Relaxed structures from a DFT study of the reaction Si-H* + AlMe2(OiPr) → Si-AlMe(OiPr)* + CH4 (ligand exchange on a hydrogen-ended surface) on Si(111), with one H on each top Si atom

They can include metastable forms, forms that only their symmetry keeps from distorting, and reference structures, such as a clean host or a free molecule. Many lattices were held, and may come from another functional. Learned potentials proposed many of the starting structures, and made any amorphous part.

A slab (1 Al, 5 C, 31 H, 1 O and 54 Si atoms), relaxed in r2SCAN+rVV10 with the first 27 atoms held:
92
Lattice="11.531 0 0 -5.7655 9.9861 0 0 0 27.5" pbc="T T F"
H 1.922 1.11 6
H 5.765 1.11 6
H 9.609 1.11 6
H 0 4.438 6
H 3.844 4.438 6
H 7.687 4.438 6
H -1.922 7.767 6
H 1.922 7.767 6
H 5.766 7.767 6
Si 1.922 1.11 7.496
Si 5.765 1.11 7.496
Si 9.609 1.11 7.496
Si 0 4.438 7.496
Si 3.844 4.438 7.496
Si 7.687 4.438 7.496
Si -1.922 7.767 7.496
Si 1.922 7.767 7.496
Si 5.766 7.767 7.496
Si 0 0 8.28
Si 3.844 0 8.28
Si 7.687 0 8.28
Si -1.922 3.329 8.28
Si 1.922 3.329 8.28
Si 5.766 3.329 8.28
Si -3.844 6.657 8.28
Si 0 6.657 8.28
Si 3.844 6.657 8.28
Si 3.843 0 10.629
Si 7.683 0.001 10.628
Si -1.922 3.328 10.629
Si 1.924 3.328 10.628
Si 5.766 3.328 10.631
Si -3.843 6.656 10.629
Si 0.002 6.658 10.629
Si 3.842 6.655 10.627
Si 5.763 9.981 10.621
Si 0.002 2.212 11.399
Si 3.845 2.219 11.417
Si 7.688 2.218 11.42
Si -1.918 5.548 11.414
Si 1.924 5.546 11.418
Si 5.765 5.548 11.416
Si -3.846 8.876 11.406
Si -0.001 8.876 11.419
Si 3.839 8.875 11.404
Si 0.003 2.208 13.74
Si 3.833 8.876 13.748
Si 3.845 2.218 13.769
Si 7.691 2.211 13.776
Si 1.922 5.544 13.769
Si -1.901 5.551 13.767
Si 5.76 5.556 13.77
Si -3.85 8.877 13.753
Si -0.003 8.876 13.771
Si 1.921 1.106 14.52
Si 5.764 1.107 14.537
Si 9.62 1.103 14.519
Si 0.009 4.414 14.518
Si 3.845 4.436 14.534
Si 7.698 4.447 14.489
Si -1.933 7.772 14.522
Si 1.921 7.765 14.529
Si 5.755 7.779 14.517
H 1.91 1.105 16.016
H 5.763 1.104 16.032
H 9.642 1.087 16.013
H -0.002 4.348 16.004
H 3.847 4.437 16.03
H 7.701 4.455 15.997
H -1.964 7.79 16.014
H 1.938 7.775 16.024
H 5.733 7.799 16.009
H -0.241 6.492 16.952
H -4.086 7.184 17.582
H 8.621 2.313 17.789
O -1.41 5.14 17.942
H 1.175 4.722 17.963
H 6.165 6.031 17.974
C -0.439 6.16 17.987
H 6.936 2.775 18.066
Al 8.45 4.855 18.058
C 7.187 6.336 18.223
C 7.971 2.991 18.351
H -1.836 7.775 18.372
C 0.851 5.585 18.55
H 1.649 6.334 18.538
C -0.913 7.363 18.787
H -0.155 8.153 18.784
H 7.166 6.716 19.252
H 8.076 2.722 19.409
H 0.696 5.257 19.582
H -1.102 7.073 19.826

A slab (1 Al, 5 C, 31 H, 1 O and 54 Si atoms), relaxed in r2SCAN+rVV10 with the first 27 atoms held:
92
Lattice="11.531 0 0 -5.7655 9.9861 0 0 0 27.5" pbc="T T F"
H 1.922 1.11 6
H 5.765 1.11 6
H 9.609 1.11 6
H 0 4.438 6
H 3.844 4.438 6
H 7.687 4.438 6
H -1.922 7.767 6
H 1.922 7.767 6
H 5.766 7.767 6
Si 1.922 1.11 7.496
Si 5.765 1.11 7.496
Si 9.609 1.11 7.496
Si 0 4.438 7.496
Si 3.844 4.438 7.496
Si 7.687 4.438 7.496
Si -1.922 7.767 7.496
Si 1.922 7.767 7.496
Si 5.766 7.767 7.496
Si 0 0 8.28
Si 3.844 0 8.28
Si 7.687 0 8.28
Si -1.922 3.329 8.28
Si 1.922 3.329 8.28
Si 5.766 3.329 8.28
Si -3.844 6.657 8.28
Si 0 6.657 8.28
Si 3.844 6.657 8.28
Si 0.001 0.001 10.626
Si 3.846 0 10.627
Si 7.691 0.004 10.63
Si -1.923 3.333 10.631
Si 1.923 3.329 10.627
Si 5.769 3.327 10.629
Si -3.839 6.654 10.628
Si -0.001 6.657 10.627
Si 3.845 6.657 10.625
Si 0.001 2.22 11.409
Si 3.846 2.219 11.412
Si 7.69 2.221 11.428
Si -1.917 5.549 11.427
Si 1.923 5.549 11.406
Si 5.766 5.547 11.406
Si -3.843 8.875 11.405
Si 0.006 8.877 11.407
Si 3.847 8.874 11.412
Si 0.004 2.223 13.757
Si 3.844 2.219 13.763
Si 7.689 2.227 13.785
Si -1.935 5.536 13.781
Si 1.919 5.543 13.753
Si 5.78 5.533 13.751
Si -3.838 8.875 13.752
Si 0.004 8.874 13.754
Si 3.847 8.87 13.763
Si 1.921 1.106 14.519
Si 5.765 1.104 14.522
Si 9.619 1.105 14.516
Si 0.001 4.439 14.529
Si 3.846 4.442 14.512
Si -1.917 7.766 14.513
Si 1.923 7.76 14.519
Si 5.776 7.754 14.509
Si 7.682 4.435 14.588
H 1.919 1.102 16.016
H 5.745 1.095 16.02
H 9.65 1.09 16.011
H 0.039 4.424 16.022
H 3.838 4.447 16.009
H 5.794 7.748 16.01
H -1.92 7.82 16.006
H 1.918 7.754 16.017
Al 7.72 4.837 16.999
O -2.267 5.389 17.393
H 7.568 2.056 17.454
H -0.677 6.581 17.777
H 5.502 4.028 17.989
H 5.605 5.783 18.042
H 9.087 2.739 18.133
C 6.182 4.862 18.19
C 8.247 2.063 18.311
C -1.484 6.083 18.339
H -2.764 7.824 18.321
H 8.639 1.053 18.435
H -0.298 4.332 18.77
C -2.31 7.144 19.048
H 7.707 2.366 19.206
H 6.471 4.82 19.244
C -0.859 5.098 19.312
H -3.109 6.677 19.632
H -1.69 7.735 19.728
H -1.637 4.604 19.904
H -0.176 5.608 19.997

A slab (1 Al, 5 C, 31 H, 1 O and 54 Si atoms), relaxed in r2SCAN+rVV10 with the first 27 atoms held:
92
Lattice="11.531 0 0 -5.7655 9.9861 0 0 0 27.5" pbc="T T F"
H 1.922 1.11 6
H 5.765 1.11 6
H 9.609 1.11 6
H 0 4.438 6
H 3.844 4.438 6
H 7.687 4.438 6
H -1.922 7.767 6
H 1.922 7.767 6
H 5.766 7.767 6
Si 1.922 1.11 7.496
Si 5.765 1.11 7.496
Si 9.609 1.11 7.496
Si 0 4.438 7.496
Si 3.844 4.438 7.496
Si 7.687 4.438 7.496
Si -1.922 7.767 7.496
Si 1.922 7.767 7.496
Si 5.766 7.767 7.496
Si 0 0 8.28
Si 3.844 0 8.28
Si 7.687 0 8.28
Si -1.922 3.329 8.28
Si 1.922 3.329 8.28
Si 5.766 3.329 8.28
Si -3.844 6.657 8.28
Si 0 6.657 8.28
Si 3.844 6.657 8.28
Si 0.001 0.003 10.628
Si 3.843 -0.001 10.628
Si -1.922 3.328 10.63
Si 1.919 3.328 10.628
Si 5.763 3.328 10.629
Si -3.844 6.658 10.629
Si 0.001 6.655 10.626
Si 3.848 6.657 10.626
Si 1.923 9.983 10.625
Si -0.001 2.22 11.426
Si 3.841 2.218 11.413
Si 7.686 2.216 11.408
Si -1.923 5.548 11.412
Si 1.928 5.548 11.406
Si 5.768 5.546 11.42
Si -3.844 8.877 11.415
Si 0.001 8.874 11.406
Si 3.847 8.875 11.409
Si -0.003 2.225 13.783
Si 3.838 2.218 13.761
Si 7.682 2.199 13.757
Si 5.763 5.549 13.776
Si -1.911 5.553 13.762
Si 1.929 5.55 13.751
Si -3.843 8.879 13.766
Si 0.001 8.872 13.752
Si 3.846 8.872 13.757
Si 1.92 1.109 14.534
Si 5.754 1.099 14.518
Si 9.605 1.101 14.524
Si 3.841 4.434 14.53
Si 7.698 4.424 14.485
Si 0.011 4.452 14.525
Si -1.919 7.771 14.524
Si 1.924 7.766 14.52
Si 5.769 7.77 14.531
H 1.933 1.105 16.03
H 5.743 1.084 16.011
H 9.569 1.08 16.016
H 3.833 4.434 16.025
H 7.7 4.407 15.995
H 0.013 4.51 16.011
H -1.901 7.781 16.017
H 1.922 7.765 16.015
H 5.762 7.78 16.026
H -0.335 2.426 17.061
H 7.271 1.75 17.71
H -3.042 6.641 17.792
O -1.568 3.797 17.94
H 6 2.929 18.05
H 6.792 6.175 17.98
C -0.596 2.785 18.072
Al 8.294 4.095 18.068
H 1.008 4.232 18.106
C 7.023 2.632 18.309
C 7.811 5.966 18.323
H 9.533 1.163 18.412
C 0.655 3.383 18.696
H 1.456 2.64 18.754
C 10.421 1.601 18.876
H -0.345 0.823 18.951
H 7.005 2.304 19.355
H 7.854 6.242 19.383
H 0.435 3.739 19.707
H 10.157 1.922 19.889

A slab (1 Al, 5 C, 31 H, 1 O and 54 Si atoms), relaxed in r2SCAN+rVV10 with the first 27 atoms held:
92
Lattice="11.531 0 0 -5.7655 9.9861 0 0 0 27.5" pbc="T T F"
H 1.922 1.11 6
H 5.765 1.11 6
H 9.609 1.11 6
H 0 4.438 6
H 3.844 4.438 6
H 7.687 4.438 6
H -1.922 7.767 6
H 1.922 7.767 6
H 5.766 7.767 6
Si 1.922 1.11 7.496
Si 5.765 1.11 7.496
Si 9.609 1.11 7.496
Si 0 4.438 7.496
Si 3.844 4.438 7.496
Si 7.687 4.438 7.496
Si -1.922 7.767 7.496
Si 1.922 7.767 7.496
Si 5.766 7.767 7.496
Si 0 0 8.28
Si 3.844 0 8.28
Si 7.687 0 8.28
Si -1.922 3.329 8.28
Si 1.922 3.329 8.28
Si 5.766 3.329 8.28
Si -3.844 6.657 8.28
Si 0 6.657 8.28
Si 3.844 6.657 8.28
Si 3.843 -0.001 10.63
Si 7.686 0.002 10.627
Si -1.921 3.327 10.626
Si 1.923 3.329 10.627
Si 5.766 3.328 10.628
Si 0.001 6.657 10.63
Si 3.845 6.656 10.627
Si 7.686 6.656 10.629
Si -5.764 9.983 10.624
Si 0.002 2.214 11.405
Si 3.844 2.219 11.413
Si 7.689 2.22 11.415
Si -1.922 5.546 11.411
Si 1.924 5.547 11.414
Si 5.766 5.545 11.415
Si -3.844 8.874 11.419
Si 0 8.878 11.417
Si 3.842 8.877 11.405
Si 3.843 8.879 13.75
Si 0.002 2.211 13.75
Si 3.845 2.219 13.762
Si 7.692 2.223 13.764
Si -1.923 5.531 13.761
Si 1.925 5.546 13.763
Si 5.766 5.544 13.765
Si -3.855 8.877 13.775
Si 0.01 8.884 13.771
Si 1.924 1.113 14.527
Si 5.77 1.118 14.528
Si 9.612 1.108 14.522
Si 0.005 4.426 14.509
Si 3.844 4.437 14.529
Si 7.686 4.438 14.539
Si -1.919 7.759 14.486
Si 1.931 7.766 14.523
Si 5.752 7.762 14.523
H 1.92 1.126 16.022
H 5.776 1.13 16.021
H 9.62 1.105 16.017
H 0 4.398 15.998
H 3.842 4.436 16.024
H 7.696 4.443 16.034
H -1.913 7.745 15.995
H 1.952 7.777 16.017
H 5.72 7.764 16.014
H 0.858 6.064 17.449
H -4.092 8.949 17.531
H 0.316 8.768 17.62
H -0.74 4.21 17.987
H 7.033 7.295 18.016
H -0.904 9.98 18.027
Al -1.957 7.647 18.157
C -3.84 8.142 18.227
O -1.661 5.982 18.332
C -0.532 8.981 18.278
C 0.744 5.678 18.467
H 1.525 4.932 18.638
C -0.637 5.074 18.663
H 0.903 6.507 19.164
H -4.096 8.507 19.23
H -0.129 9.039 19.297
C -0.836 4.58 20.088
H -1.838 4.165 20.208
H -0.104 3.807 20.339
H -0.718 5.41 20.793

A slab (1 Al, 5 C, 31 H, 1 O and 54 Si atoms), relaxed in r2SCAN+rVV10 with the first 27 atoms held:
92
Lattice="11.531 0 0 -5.7655 9.9861 0 0 0 27.5" pbc="T T F"
H 1.922 1.11 6
H 5.765 1.11 6
H 9.609 1.11 6
H 0 4.438 6
H 3.844 4.438 6
H 7.687 4.438 6
H -1.922 7.767 6
H 1.922 7.767 6
H 5.766 7.767 6
Si 1.922 1.11 7.496
Si 5.765 1.11 7.496
Si 9.609 1.11 7.496
Si 0 4.438 7.496
Si 3.844 4.438 7.496
Si 7.687 4.438 7.496
Si -1.922 7.767 7.496
Si 1.922 7.767 7.496
Si 5.766 7.767 7.496
Si 0 0 8.28
Si 3.844 0 8.28
Si 7.687 0 8.28
Si -1.922 3.329 8.28
Si 1.922 3.329 8.28
Si 5.766 3.329 8.28
Si -3.844 6.657 8.28
Si 0 6.657 8.28
Si 3.844 6.657 8.28
Si 0.002 0.001 10.626
Si 3.845 0.002 10.629
Si 7.686 0.001 10.625
Si -1.92 3.329 10.63
Si 1.925 3.328 10.629
Si 5.765 3.327 10.63
Si -3.841 6.658 10.629
Si -0.003 6.657 10.628
Si 3.843 6.658 10.623
Si 0.003 2.219 11.415
Si 3.845 2.218 11.423
Si 7.69 2.219 11.413
Si -1.923 5.546 11.425
Si 1.922 5.549 11.403
Si 5.766 5.549 11.406
Si -3.841 8.877 11.414
Si 0.001 8.877 11.411
Si 3.844 8.877 11.402
Si 1.923 5.551 13.747
Si 3.841 8.875 13.745
Si 0.005 2.216 13.766
Si 3.849 2.217 13.778
Si 7.689 2.204 13.764
Si -1.914 5.548 13.784
Si 5.755 5.56 13.753
Si -3.841 8.879 13.765
Si 0.003 8.877 13.759
Si 1.925 1.108 14.534
Si 5.771 1.102 14.536
Si 9.616 1.1 14.52
Si 0.015 4.435 14.525
Si 3.841 4.445 14.515
Si 7.674 4.434 14.486
Si -1.918 7.772 14.531
Si 1.925 7.766 14.517
Si 5.762 7.777 14.516
H 1.915 1.102 16.029
H 5.801 1.094 16.027
H 9.615 1.063 16.012
H 0.053 4.439 16.017
H 7.627 4.428 15.996
H 3.839 4.476 16.007
H -1.903 7.785 16.025
H 1.933 7.762 16.012
H 5.74 7.788 16.008
H 3.975 2.5 17.347
H 9.444 2.793 17.501
H -3.618 6.898 17.612
H -1.446 4.416 17.791
H 6.199 6.617 17.95
C 9.35 3.68 18.133
Al 7.541 4.408 18.146
H 4.154 4.929 18.232
C 7.214 6.332 18.237
H 4.715 1.192 18.286
C 4.194 2.149 18.36
O 6.302 3.281 18.441
H 3.246 1.992 18.883
C 5.055 3.165 19.093
H -1.887 3.375 19.145
C 4.347 4.506 19.223
H 7.363 6.686 19.266
H 3.39 4.389 19.739
H 4.954 5.22 19.786
H 5.247 2.779 20.107

A slab (1 Al, 5 C, 31 H, 1 O and 54 Si atoms), relaxed in r2SCAN+rVV10 with the first 27 atoms held:
92
Lattice="11.531 0 0 -5.7655 9.9861 0 0 0 27.5" pbc="T T F"
H 1.922 1.11 6
H 5.766 1.11 6
H 9.609 1.11 6
H 0 4.438 6
H 3.844 4.438 6
H 7.687 4.438 6
H -1.922 7.767 6
H 1.922 7.767 6
H 5.766 7.767 6
Si 1.922 1.11 7.496
Si 5.766 1.11 7.496
Si 9.609 1.11 7.496
Si 0 4.438 7.496
Si 3.844 4.438 7.496
Si 7.687 4.438 7.496
Si -1.922 7.767 7.496
Si 1.922 7.767 7.496
Si 5.766 7.767 7.496
Si 0 0 8.28
Si 3.844 0 8.28
Si 7.687 0 8.28
Si -1.922 3.329 8.28
Si 1.922 3.329 8.28
Si 5.766 3.329 8.28
Si -3.844 6.658 8.28
Si 0 6.658 8.28
Si 3.844 6.658 8.28
Si 0.001 0 10.627
Si 7.692 0.002 10.627
Si -1.921 3.329 10.63
Si 1.922 3.328 10.627
Si 5.766 3.329 10.629
Si -3.844 6.657 10.629
Si 0.003 6.657 10.626
Si 3.843 6.658 10.628
Si -1.919 9.982 10.623
Si 0.001 2.219 11.414
Si 3.845 2.213 11.401
Si 7.689 2.22 11.419
Si -1.919 5.549 11.413
Si 1.923 5.546 11.415
Si 5.764 5.549 11.417
Si -3.841 8.877 11.409
Si 0.008 8.877 11.404
Si 3.847 8.876 11.416
Si 3.844 2.21 13.743
Si 0.015 8.878 13.748
Si 0.002 2.218 13.765
Si 7.689 2.209 13.774
Si 1.923 5.544 13.766
Si -1.911 5.558 13.766
Si 5.746 5.552 13.771
Si -3.837 8.877 13.757
Si 3.849 8.875 13.769
Si 1.926 1.108 14.521
Si 5.76 1.105 14.522
Si 9.617 1.106 14.535
Si 0.002 4.435 14.531
Si 3.835 4.416 14.52
Si 7.684 4.446 14.477
Si -1.907 7.78 14.514
Si 1.928 7.763 14.528
Si 5.776 7.772 14.529
H 1.935 1.11 16.016
H 5.74 1.092 16.015
H 9.619 1.101 16.029
H -0.001 4.435 16.027
H 3.83 4.36 16.006
H 7.699 4.449 15.986
H -1.88 7.802 16.005
H 1.918 7.769 16.024
H 5.793 7.784 16.023
H 4.187 6.321 17.153
H -3.477 7.145 17.629
H 7.186 2.186 17.742
O 5.493 4.952 17.929
H -2.131 6.034 17.894
H 8.831 2.78 18.018
Al 7.179 4.743 18.021
C 4.493 5.923 18.138
H 2.944 4.417 18.161
C -3.153 6.274 18.206
C 7.782 2.911 18.306
H 5.838 7.589 18.502
C 3.286 5.254 18.775
H 2.461 5.963 18.891
C 4.994 7.087 18.98
H 4.201 7.824 19.134
H -3.096 6.597 19.253
H 7.703 2.631 19.363
H 3.554 4.864 19.762
H 5.32 6.726 19.962

A slab (1 Al, 4 C, 27 H, 1 O and 54 Si atoms), relaxed in r2SCAN+rVV10 with the first 27 atoms held:
87
Lattice="11.531 0 0 -5.7655 9.9861 0 0 0 27.5" pbc="T T F"
H 1.922 1.11 6
H 5.765 1.11 6
H 9.609 1.11 6
H 0 4.438 6
H 3.844 4.438 6
H 7.687 4.438 6
H -1.922 7.767 6
H 1.922 7.767 6
H 5.766 7.767 6
Si 1.922 1.11 7.496
Si 5.765 1.11 7.496
Si 9.609 1.11 7.496
Si 0 4.438 7.496
Si 3.844 4.438 7.496
Si 7.687 4.438 7.496
Si -1.922 7.767 7.496
Si 1.922 7.767 7.496
Si 5.766 7.767 7.496
Si 0 0 8.28
Si 3.844 0 8.28
Si 7.687 0 8.28
Si -1.922 3.329 8.28
Si 1.922 3.329 8.28
Si 5.766 3.329 8.28
Si -3.844 6.657 8.28
Si 0 6.657 8.28
Si 3.844 6.657 8.28
Si 0.002 0 10.627
Si 3.845 0.001 10.628
Si 7.688 0.002 10.627
Si 1.923 3.328 10.628
Si 5.77 3.327 10.629
Si 9.608 3.328 10.629
Si -3.842 6.658 10.627
Si 0 6.658 10.629
Si 3.843 6.656 10.625
Si 0.002 2.22 11.412
Si 3.847 2.22 11.413
Si 7.69 2.217 11.424
Si -1.921 5.547 11.413
Si 1.923 5.547 11.415
Si 5.766 5.549 11.407
Si -3.841 8.877 11.414
Si 0.002 8.877 11.413
Si 3.845 8.875 11.404
Si 0.001 2.216 13.762
Si 3.851 2.219 13.764
Si 7.695 2.232 13.777
Si -1.934 5.542 13.762
Si 1.922 5.547 13.768
Si 5.778 5.55 13.753
Si -3.84 8.879 13.766
Si 0.005 8.88 13.764
Si 3.845 8.878 13.751
Si 1.926 1.113 14.524
Si 5.775 1.113 14.529
Si 9.614 1.104 14.523
Si -0.006 4.437 14.521
Si 3.855 4.442 14.516
Si -1.917 7.763 14.518
Si 1.927 7.769 14.522
Si 5.765 7.768 14.515
Si 7.681 4.444 14.569
H 1.925 1.113 16.021
H 5.762 1.113 16.025
H 9.637 1.077 16.014
H -0.016 4.437 16.02
H 3.867 4.44 16.015
H -1.915 7.758 16.016
H 1.934 7.771 16.019
H 5.759 7.77 16.012
Al 7.675 4.408 17.007
O 8.194 2.898 17.564
H 8.302 0.298 18.035
H -3.853 6.772 17.973
H 6.077 6.068 18.101
C 7.144 5.845 18.208
H 10.44 1.699 18.29
H 6.764 0.947 18.628
C 7.838 0.9 18.822
C 8.441 2.295 18.825
C 9.939 2.27 19.077
H -1.185 3.285 19.076
H 7.333 5.603 19.258
H 7.957 2.89 19.618
H 7.999 0.403 19.783
H 10.164 1.808 20.042

A slab (1 Al, 4 C, 27 H, 1 O and 54 Si atoms), relaxed in r2SCAN+rVV10 with the first 27 atoms held:
87
Lattice="11.531 0 0 -5.7655 9.9861 0 0 0 27.5" pbc="T T F"
H 1.922 1.11 6
H 5.765 1.11 6
H 9.609 1.11 6
H 0 4.438 6
H 3.844 4.438 6
H 7.687 4.438 6
H -1.922 7.767 6
H 1.922 7.767 6
H 5.766 7.767 6
Si 1.922 1.11 7.496
Si 5.765 1.11 7.496
Si 9.609 1.11 7.496
Si 0 4.438 7.496
Si 3.844 4.438 7.496
Si 7.687 4.438 7.496
Si -1.922 7.767 7.496
Si 1.922 7.767 7.496
Si 5.766 7.767 7.496
Si 0 0 8.28
Si 3.844 0 8.28
Si 7.687 0 8.28
Si -1.922 3.329 8.28
Si 1.922 3.329 8.28
Si 5.766 3.329 8.28
Si -3.844 6.657 8.28
Si 0 6.657 8.28
Si 3.844 6.657 8.28
Si 0.002 -0.001 10.627
Si 7.687 0.001 10.629
Si -1.921 3.328 10.627
Si 1.922 3.328 10.628
Si 5.767 3.332 10.629
Si -0.001 6.659 10.627
Si 3.845 6.657 10.626
Si 7.685 6.654 10.629
Si -1.921 9.985 10.627
Si 0.001 2.218 11.413
Si 3.846 2.217 11.409
Si 7.689 2.22 11.413
Si -1.921 5.547 11.411
Si 1.921 5.549 11.407
Si 5.763 5.549 11.421
Si -3.842 8.874 11.411
Si 0.001 8.877 11.417
Si 3.844 8.876 11.41
Si 0.003 2.216 13.765
Si 3.845 2.218 13.758
Si 7.693 2.234 13.763
Si -1.927 5.537 13.759
Si 1.924 5.545 13.754
Si 5.774 5.54 13.774
Si -3.843 8.872 13.761
Si 0.004 8.877 13.771
Si 3.848 8.873 13.76
Si 1.927 1.105 14.522
Si 5.773 1.117 14.52
Si 9.609 1.107 14.518
Si 0.002 4.438 14.517
Si 3.842 4.435 14.519
Si -1.92 7.758 14.518
Si 1.928 7.762 14.523
Si 5.768 7.762 14.526
Si 7.692 4.443 14.571
H 1.929 1.108 16.019
H 5.776 1.132 16.02
H 9.609 1.103 16.015
H 0.006 4.439 16.015
H 3.81 4.415 16.01
H -1.93 7.746 16.018
H 1.931 7.759 16.019
H 5.776 7.783 16.019
Al 7.591 4.473 17.009
O 6.114 5.12 17.524
H 3.68 6.101 17.832
H 9.256 2.825 18.016
C 8.962 3.856 18.243
H -1.66 4.461 18.151
H 4.872 7.305 18.344
H 4.09 3.618 18.364
C 4.395 6.361 18.618
C 5.429 5.258 18.76
C 4.795 3.929 19.14
H 5.559 3.152 19.243
H 8.639 3.892 19.288
H 6.149 5.544 19.544
H 3.847 6.505 19.553
H 4.256 4.007 20.089

A slab (1 Al, 4 C, 27 H, 1 O and 54 Si atoms), relaxed in r2SCAN+rVV10 with the first 27 atoms held:
87
Lattice="11.531 0 0 -5.7655 9.9861 0 0 0 27.5" pbc="T T F"
H 1.922 1.11 6
H 5.765 1.11 6
H 9.609 1.11 6
H 0 4.438 6
H 3.844 4.438 6
H 7.687 4.438 6
H -1.922 7.767 6
H 1.922 7.767 6
H 5.766 7.767 6
Si 1.922 1.11 7.496
Si 5.765 1.11 7.496
Si 9.609 1.11 7.496
Si 0 4.438 7.496
Si 3.844 4.438 7.496
Si 7.687 4.438 7.496
Si -1.922 7.767 7.496
Si 1.922 7.767 7.496
Si 5.766 7.767 7.496
Si 0 0 8.28
Si 3.844 0 8.28
Si 7.687 0 8.28
Si -1.922 3.329 8.28
Si 1.922 3.329 8.28
Si 5.766 3.329 8.28
Si -3.844 6.657 8.28
Si 0 6.657 8.28
Si 3.844 6.657 8.28
Si 0.003 -0.001 10.628
Si 7.689 0.001 10.625
Si -1.922 3.329 10.629
Si 1.923 3.328 10.629
Si 5.767 3.328 10.628
Si -3.841 6.657 10.628
Si 0.001 6.655 10.628
Si 3.844 6.657 10.627
Si -1.921 9.985 10.628
Si 0.001 2.218 11.413
Si 3.845 2.218 11.414
Si 7.689 2.217 11.414
Si -1.921 5.547 11.417
Si 1.925 5.546 11.416
Si 5.767 5.548 11.408
Si -3.842 8.875 11.417
Si 0.004 8.875 11.405
Si 3.845 8.877 11.408
Si 0.001 2.219 13.765
Si 3.847 2.216 13.765
Si 7.686 2.228 13.763
Si -1.932 5.546 13.767
Si 1.927 5.546 13.769
Si 5.784 5.543 13.754
Si -3.839 8.873 13.77
Si 0.002 8.872 13.751
Si 3.848 8.873 13.757
Si 1.923 1.108 14.525
Si 5.771 1.102 14.517
Si 9.607 1.108 14.518
Si -0.004 4.44 14.521
Si 3.859 4.439 14.517
Si -1.914 7.765 14.526
Si 1.925 7.769 14.52
Si 5.767 7.761 14.521
Si 7.692 4.431 14.569
H 1.925 1.108 16.022
H 5.767 1.092 16.013
H 9.607 1.111 16.016
H -0.01 4.436 16.02
H 3.878 4.44 16.017
H -1.892 7.774 16.018
H 1.927 7.774 16.017
H 5.746 7.758 16.014
Al 7.563 4.525 17.003
O 7.84 6.096 17.579
H 7.607 2.122 17.888
H 6.038 2.858 18.162
C 7.117 3.051 18.193
H -2.388 8.3 18.348
H 6.604 8.329 18.308
C -3.688 6.667 18.88
H -1.534 6.848 18.895
H 5.696 6.932 18.91
C -2.414 7.473 19.063
C 6.603 7.527 19.051
H 7.383 3.252 19.235
H 7.822 5.862 19.635
H 6.572 7.974 20.048
H -2.36 7.885 20.075

A slab (1 Al, 4 C, 27 H, 1 O and 54 Si atoms), relaxed in r2SCAN+rVV10 with the first 27 atoms held:
87
Lattice="11.531 0 0 -5.7655 9.9861 0 0 0 27.5" pbc="T T F"
H 1.922 1.11 6
H 5.766 1.11 6
H 9.609 1.11 6
H 0 4.438 6
H 3.844 4.438 6
H 7.687 4.438 6
H -1.922 7.767 6
H 1.922 7.767 6
H 5.766 7.767 6
Si 1.922 1.11 7.496
Si 5.766 1.11 7.496
Si 9.609 1.11 7.496
Si 0 4.438 7.496
Si 3.844 4.438 7.496
Si 7.687 4.438 7.496
Si -1.922 7.767 7.496
Si 1.922 7.767 7.496
Si 5.766 7.767 7.496
Si 0 0 8.28
Si 3.844 0 8.28
Si 7.687 0 8.28
Si -1.922 3.329 8.28
Si 1.922 3.329 8.28
Si 5.766 3.329 8.28
Si -3.844 6.658 8.28
Si 0 6.658 8.28
Si 3.844 6.658 8.28
Si 0.003 0 10.628
Si 3.844 -0.001 10.628
Si 7.691 -0.001 10.624
Si -1.922 3.331 10.629
Si 1.923 3.328 10.629
Si 5.767 3.328 10.627
Si -3.841 6.657 10.628
Si 0 6.655 10.627
Si 3.843 6.657 10.627
Si 0 2.219 11.413
Si 3.846 2.218 11.413
Si 7.689 2.216 11.409
Si -1.921 5.548 11.421
Si 1.923 5.547 11.415
Si 5.766 5.548 11.407
Si -3.842 8.875 11.418
Si 0.005 8.876 11.401
Si 3.847 8.876 11.412
Si 0.003 8.871 13.745
Si -0.001 2.219 13.765
Si 3.846 2.215 13.765
Si 7.686 2.222 13.756
Si -1.935 5.546 13.773
Si 1.923 5.544 13.768
Si 5.783 5.54 13.753
Si -3.838 8.874 13.771
Si 3.849 8.87 13.763
Si 1.922 1.109 14.526
Si 5.771 1.099 14.513
Si 9.606 1.107 14.517
Si -0.006 4.439 14.526
Si 3.856 4.438 14.515
Si -1.911 7.768 14.526
Si 1.922 7.766 14.52
Si 5.771 7.757 14.525
Si 7.69 4.424 14.563
H 1.923 1.114 16.023
H 5.773 1.087 16.01
H 9.602 1.117 16.016
H -0.01 4.433 16.024
H 3.868 4.441 16.014
H 5.758 7.748 16.02
H -1.88 7.798 16.016
H 1.914 7.772 16.017
Al 7.563 4.534 16.993
O -3.421 6.043 17.53
H 5.82 2.978 18.004
H -3.453 8.643 17.971
H 7.402 2.223 18.07
C 6.879 3.176 18.205
H -1.267 7.367 18.369
H 6.55 7.944 18.534
C -3.257 6.665 18.795
C -3.914 8.034 18.755
H -1.32 5.758 19.109
C -1.775 6.752 19.117
H 6.971 3.468 19.255
H 7.779 6.056 19.571
H -3.8 8.549 19.712
H -1.616 7.198 20.102
